Relaxed point defects in Th2NiSi3 (Fmmm)

Each is one defect in a periodic cell, named by the atoms that it adds and removes. Nearby atoms may have rearranged, and its site needn't be the most stable one. Unless it was free, the lattice is the bulk crystal's, which may come from another functional.

One Th vacancy (Ni10Si30Th19), relaxed in r2SCAN:
59
Lattice="-8.0125 4.2983 6.9334 -8.0125 4.2983 -6.9334 4.0062 -12.8948 -27.7334" pbc="T T T"
Si -4.006 -8.582 -32.295
Si -2.064 -8.6 -28.922
Th 0.017 -10.702 -27.733
Th -4.007 -6.413 -27.733
Si -9.966 -4.274 -26.554
Si -2.064 -8.6 -26.545
Ni -8.019 -4.313 -25.421
Th 2.004 -10.738 -24.265
Th -6.009 -6.44 -24.269
Si -4.006 -8.582 -23.172
Si -8.002 -4.273 -23.17
Ni -0.007 -8.612 -23.112
Si -1.954 -8.573 -21.98
Si -5.908 -4.368 -21.978
Th -8.002 -2.192 -20.8
Si 1.923 -8.592 -19.616
Si -5.908 -4.368 -19.622
Si -8.002 -4.273 -18.43
Ni -4.01 -4.183 -18.448
Th -2.007 -6.438 -17.331
Th -10.02 -2.14 -17.336
Th -6.017 -2.148 -17.337
Si -4.011 -4.302 -16.225
Si -8.025 0.02 -16.226
Ni -12.022 0.115 -16.219
Si -6.089 -4.293 -15.051
Si -1.931 -4.303 -15.052
Si -10.123 -0.065 -15.044
Th -4.004 -2.184 -13.867
Th -8.031 -2.103 -13.867
Si -1.931 -4.303 -12.681
Si -10.123 -0.065 -12.689
Si -5.943 0.005 -12.68
Si -4.011 -4.302 -11.509
Ni -0.003 -4.291 -11.542
Si -8.025 0.02 -11.507
Th -2.004 -2.154 -10.401
Th -6.017 -2.148 -10.397
Th -10.017 2.144 -10.399
Ni -8.015 0.007 -9.258
Si -4.002 0.007 -9.324
Si -6.078 -0.003 -8.124
Si -13.955 4.304 -8.12
Th -4.009 -2.102 -6.933
Th -8.009 2.167 -6.933
Si -10.06 4.318 -5.754
Si -6.078 -0.003 -5.742
Ni -12.012 4.283 -4.635
Si -4.002 0.007 -4.543
Th -6 2.153 -3.472
Th -14.013 6.452 -3.462
Ni -3.999 -0.015 -2.298
Ni -8.008 4.296 -2.308
Si -2.048 0.019 -1.18
Si -9.95 4.293 -1.191
Th -8.018 2.111 0
Th -12.026 6.401 0
Si -9.95 4.293 1.191
Ni -8.008 4.296 2.308

One Ni vacancy (Ni9Si30Th20), relaxed in r2SCAN:
59
Lattice="-8.0125 4.2983 6.9334 -8.0125 4.2983 -6.9334 4.0062 -12.8948 -27.7334" pbc="T T T"
Si -2.123 -8.601 -28.953
Th 0.005 -10.704 -27.73
Th -4.003 -6.408 -27.711
Si -2.061 -8.599 -26.558
Si -9.964 -4.301 -26.536
Ni -8.006 -4.293 -25.432
Th 1.992 -10.754 -24.272
Th -6.011 -6.445 -24.267
Si -8.022 -4.301 -23.179
Ni 0.002 -8.589 -23.096
Si -1.941 -8.595 -21.988
Si -5.94 -4.303 -21.991
Th -4.008 -6.496 -20.792
Th -8.01 -2.199 -20.798
Si 1.94 -8.592 -19.609
Si -5.942 -4.293 -19.613
Ni -4.008 -4.277 -18.496
Si -8.005 -4.311 -18.405
Th -1.988 -6.46 -17.338
Th -10.01 -2.151 -17.337
Th -6.009 -2.149 -17.33
Si -4.005 -4.34 -16.254
Si -8.013 0.042 -16.254
Ni -12.016 -0.019 -16.175
Si -6.07 -4.287 -15.051
Si -1.937 -4.292 -15.054
Si -10.082 -0.007 -15.054
Th -4.001 -2.189 -13.866
Th -8.018 -2.109 -13.866
Si -1.93 -4.295 -12.68
Si -10.089 -0.003 -12.68
Si -5.946 -0.004 -12.675
Ni 0.002 -4.32 -11.563
Si -3.998 -4.292 -11.482
Si -8.021 -0.006 -11.482
Th -6.009 -2.149 -10.394
Th -2.018 -2.137 -10.405
Th -10.021 2.151 -10.404
Si -3.996 0.003 -9.312
Ni -8.015 0.019 -9.241
Si -6.078 0.005 -8.124
Si -13.961 4.287 -8.118
Th -4.008 -2.099 -6.931
Th -8.011 2.198 -6.925
Si -6.077 -0.006 -5.746
Si -10.067 4.301 -5.736
Ni -12.025 4.293 -4.632
Si -4.013 0.013 -4.538
Si -8.012 4.298 -4.479
Th -5.998 2.158 -3.472
Th -14.021 6.445 -3.467
Ni -4.008 -0.008 -2.296
Si -2.065 -0.001 -1.188
Si -9.896 4.302 -1.219
Th -8.016 2.11 0.022
Th -12.024 6.405 0.003
Si -9.958 4.301 1.175
Ni -8.012 4.298 2.303
Si -8.012 4.298 4.543

One Si vacancy (Ni10Si29Th20), relaxed in r2SCAN:
59
Lattice="-8.0125 4.2983 6.9334 -8.0125 4.2983 -6.9334 4.0062 -12.8948 -27.7334" pbc="T T T"
Si -2.061 -8.6 -28.924
Th 0.004 -10.729 -27.739
Th -4.002 -6.412 -27.728
Si -2.054 -8.6 -26.547
Si -10.033 -4.298 -26.534
Ni -8.009 -4.298 -25.448
Th 2.038 -10.796 -24.278
Th -6.006 -6.448 -24.262
Si -8.008 -4.3 -23.197
Ni 0.022 -8.614 -23.122
Si -1.911 -8.598 -21.981
Si -5.943 -4.307 -21.991
Th -4.004 -6.51 -20.802
Th -8.014 -2.188 -20.805
Si 1.955 -8.593 -19.616
Si -5.941 -4.314 -19.619
Ni -4.008 -4.332 -18.494
Si -7.997 -4.32 -18.417
Th -2.025 -6.492 -17.337
Th -10.01 -2.154 -17.332
Th -6.009 -2.149 -17.34
Si -4.002 -4.312 -16.254
Si -8.016 0.014 -16.254
Ni -12.016 -0.004 -16.172
Si -6.063 -4.306 -15.061
Si -1.938 -4.3 -15.057
Si -10.081 0.002 -15.057
Th -3.999 -2.163 -13.869
Th -8.02 -2.135 -13.869
Si -1.935 -4.281 -12.68
Si -10.084 -0.018 -12.68
Si -5.961 -0.003 -12.682
Ni 0.002 -4.265 -11.56
Si -3.992 -4.282 -11.479
Si -8.026 -0.016 -11.479
Th -6.009 -2.149 -10.399
Th -1.981 -2.104 -10.403
Th -10.021 2.154 -10.399
Si -4.011 0.002 -9.33
Ni -8.015 0.004 -9.238
Si -6.075 0.009 -8.124
Si -13.968 4.306 -8.127
Th -4.004 -2.111 -6.938
Th -8.015 2.212 -6.935
Si -6.078 0.016 -5.752
Si -9.998 4.298 -5.734
Si -4.022 0.021 -4.55
Ni -12.022 4.298 -4.647
Th -6.044 2.199 -3.478
Th -14.025 6.448 -3.462
Ni -4.028 0.017 -2.322
Ni -8.012 4.298 -2.259
Si -2.095 0.001 -1.181
Si -9.958 4.302 -1.191
Th -8.017 2.114 0.005
Th -12.023 6.431 -0.006
Si -9.964 4.302 1.187
Ni -8.012 4.298 2.305
Si -8.012 4.298 4.554
